Relaxed surfaces of YInSn2 (P4/mmm)

Miller indices refer to the conventional cell with roughly a = 4.6 Å, c = 4.6 Å. A slab's termination, or an adsorbate's site, needn't be the most stable one. Unless it was free, the lattice is the bulk crystal's, which may come from another functional.

A (111) slab (6 In, 12 Sn and 6 Y atoms), relaxed in PBEsol:
24
Lattice="6.4931 0 0 3.1203 5.6943 0 0 0 28.6307" pbc="T T F"
Sn 6.326 1.875 7.594
Sn 4.685 4.647 7.594
In 7.936 4.701 7.554
Y 3.086 1.828 7.875
In 1.387 0.821 10.311
Sn 4.708 0.811 10.309
Sn 2.974 3.739 10.309
Y 6.207 3.677 10.447
In 4.549 2.695 12.999
Sn 7.808 2.686 12.997
Y 9.348 5.537 12.99
Sn 6.108 5.557 12.997
Y 2.881 1.706 15.64
Sn 6.121 1.686 15.634
In 7.679 4.549 15.631
Sn 4.42 4.557 15.634
Y 6.021 3.566 18.183
In 1.228 0.728 18.319
Sn 4.4 0.738 18.321
Sn 2.761 3.504 18.321
Y 9.142 5.415 20.756
Sn 7.544 2.596 21.037
Sn 5.902 5.368 21.037
In 4.292 2.542 21.077

A (110) slab (10 In, 20 Sn and 10 Y atoms), relaxed in PBEsol:
40
Lattice="6.6182 0 0 0 9.0023 0 0 0 31.8455" pbc="T T F"
Sn 1.672 6.752 7.804
Sn 4.946 6.752 7.804
In 3.309 0.004 9.136
In 3.309 4.497 9.136
Y 0 4.575 9.585
Y 0 8.928 9.585
Sn 1.729 2.251 10.814
Sn 4.889 2.251 10.814
Sn 1.741 6.752 10.99
Sn 4.877 6.752 10.99
In 0 0.041 12.665
Y 3.309 0.036 12.672
In 0 4.461 12.665
Y 3.309 4.465 12.672
Sn 1.641 2.251 14.263
Sn 4.977 2.251 14.263
Sn 1.653 6.752 14.272
Sn 4.965 6.752 14.272
Y 0 0 15.923
In 3.309 0 15.923
Y 0 4.501 15.923
In 3.309 4.501 15.923
Sn 1.653 2.251 17.574
Sn 4.965 2.251 17.574
Sn 1.641 6.752 17.583
Sn 4.977 6.752 17.583
In 0 4.542 19.181
Y 3.309 4.537 19.173
In 0 8.962 19.181
Y 3.309 8.967 19.173
Sn 1.741 2.251 20.856
Sn 4.877 2.251 20.856
Sn 1.729 6.752 21.032
Sn 4.889 6.752 21.032
Y 0 0.074 22.26
Y 0 4.427 22.26
In 3.309 4.505 22.71
In 3.309 8.998 22.71
Sn 1.672 2.251 24.042
Sn 4.946 2.251 24.042

A (212) slab (14 In, 28 Sn and 14 Y atoms), relaxed in PBEsol:
56
Lattice="6.4931 0 0 -0.2526 19.8117 0 0 0 26.0282" pbc="T T F"
Sn -0.2 18.573 7.684
Y 3.031 18.511 7.991
In 1.693 6.047 8.409
Sn 5.041 6.072 8.439
Sn 1.433 15.907 8.431
In 4.766 15.888 8.424
Sn 0.104 3.384 8.992
Sn 3.219 13.208 9.186
Y 3.357 3.352 9.36
Y -0.042 13.309 9.496
Sn 1.721 0.635 9.824
In 5.074 0.619 9.809
In 1.685 10.557 9.891
Sn 4.911 10.562 9.859
Sn 0.172 7.88 10.478
Y 3.426 7.865 10.743
Sn 3.238 17.633 10.823
Y 0.003 17.688 10.908
Sn 1.787 5.04 11.43
In 5.131 5.061 11.376
In 1.726 14.925 11.542
Sn 4.881 14.938 11.584
Y 0.262 2.225 12.22
Sn 3.506 2.306 12.192
Sn 0.11 12.153 12.348
Y 3.371 12.202 12.42
Sn 1.813 9.461 13.014
In 5.059 9.461 13.014
In 1.686 19.366 13.014
Sn 4.933 19.366 13.014
Y 0.254 6.719 13.608
Sn 3.515 6.768 13.68
Sn 0.119 16.615 13.836
Y 3.364 16.696 13.808
Sn 5.237 3.983 14.445
In 1.9 3.996 14.486
Sn 1.839 13.881 14.599
In 4.988 13.861 14.653
Y 3.622 1.234 15.12
Sn 0.387 1.288 15.205
Y 0.2 11.056 15.285
Sn 3.454 11.042 15.55
In 1.941 8.365 16.137
Sn 5.207 8.359 16.17
Sn 1.905 18.286 16.204
In 5.044 18.302 16.219
Y 3.667 5.612 16.532
Y 0.268 15.569 16.668
Sn 0.406 5.713 16.842
Sn 3.521 15.538 17.036
Sn 2.192 3.014 17.597
In 5.352 3.034 17.605
Sn 5.078 12.849 17.589
In 1.933 12.874 17.62
Y 0.594 0.41 18.037
Sn 3.826 0.348 18.344

A (221) slab (14 In, 28 Sn and 14 Y atoms), relaxed in PBEsol:
56
Lattice="6.6182 0 0 0 19.1824 0 0 0 26.1707" pbc="T T F"
Sn 1.545 1.364 7.786
Sn 5.073 1.364 7.786
In 3.309 8.465 8.3
In 0 17.949 8.384
Y 0 8.341 8.684
Y 3.309 17.964 8.718
Sn 1.731 5.792 9.101
Sn 4.887 5.792 9.101
Sn 1.632 15.326 9.179
Sn 4.986 15.326 9.179
In 0 3.153 9.786
In 3.309 12.724 9.812
Y 3.309 3.115 10.03
Y 0 12.783 10.219
Sn 1.723 10.078 10.611
Sn 4.895 10.078 10.611
Sn 1.62 0.401 10.79
Sn 4.998 0.401 10.79
In 0 7.274 11.503
Y 3.309 7.344 11.624
In 3.309 16.878 11.587
Y 0 16.897 11.705
Sn 1.644 4.632 12.228
Sn 4.974 4.632 12.228
Sn 1.679 14.206 12.358
Sn 4.939 14.206 12.358
Y 0 1.941 13.085
In 3.309 1.941 13.085
In 0 11.533 13.085
Y 3.309 11.533 13.085
Sn 1.679 8.859 13.813
Sn 4.939 8.859 13.813
Sn 1.644 18.434 13.943
Sn 4.974 18.434 13.943
Y 0 6.169 14.466
Y 3.309 15.721 14.547
In 3.309 6.187 14.583
In 0 15.791 14.668
Sn 1.62 3.482 15.381
Sn 4.998 3.482 15.381
Sn 1.723 12.987 15.56
Sn 4.895 12.987 15.56
Y 0 10.282 15.951
Y 3.309 0.768 16.14
In 0 0.73 16.385
In 3.309 10.341 16.359
Sn 1.632 7.739 16.992
Sn 4.986 7.739 16.992
Sn 1.731 17.273 17.07
Sn 4.887 17.273 17.07
Y 3.309 5.102 17.453
Y 0 14.724 17.487
In 0 5.116 17.787
In 3.309 14.6 17.871
Sn 1.545 2.519 18.385
Sn 5.073 2.519 18.385
